Relaxed crystal structures

Y2NbN3 (P63/mmc), relaxed in r2SCAN:
{"group": "P6_3/mmc", "cell": {"a": 3.276, "c": 16.683}, "sites": [["N", "2a", 0, 0, 0], ["Y", "4f", "1/3", "2/3", 0.0867], ["N", "4f", "2/3", "1/3", 0.1726], ["Nb", "2b", 0, 0, 0.25]]}

YRhN2 (R-3m), relaxed in r2SCAN:
{"group": "R-3m", "cell": {"a": 3.344, "c": 14.243}, "sites": [["Y", "3a", 0, 0, 0], ["Rh", "3b", 0, 0, 0.5], ["N", "6c", 0, 0, 0.2379]]}

YIrN2 (R-3m), relaxed in r2SCAN:
{"group": "R-3m", "cell": {"a": 3.376, "c": 14.062}, "sites": [["Y", "3a", 0, 0, 0], ["Ir", "3b", 0, 0, 0.5], ["N", "6c", 0, 0, 0.2358]]}

YNbN2 (R3m), relaxed in r2SCAN:
{"group": "R3m", "cell": {"a": 3.171, "c": 17.021}, "sites": [["Nb", "3a", 0, 0, 0], ["Y", "3a", 0, 0, 0.1747], ["N", "3a", 0, 0, 0.746], ["N", "3a", 0, 0, 0.5913]]}

YNbN2 (I41/amd), relaxed in r2SCAN:
{"group": "I4_1/amd", "origin": 1, "cell": {"a": 4.63, "c": 9.217}, "sites": [["Nb", "4a", 0, 0, 0], ["Y", "4b", 0, 0, 0.5], ["N", "8e", 0, 0, 0.2433]]}
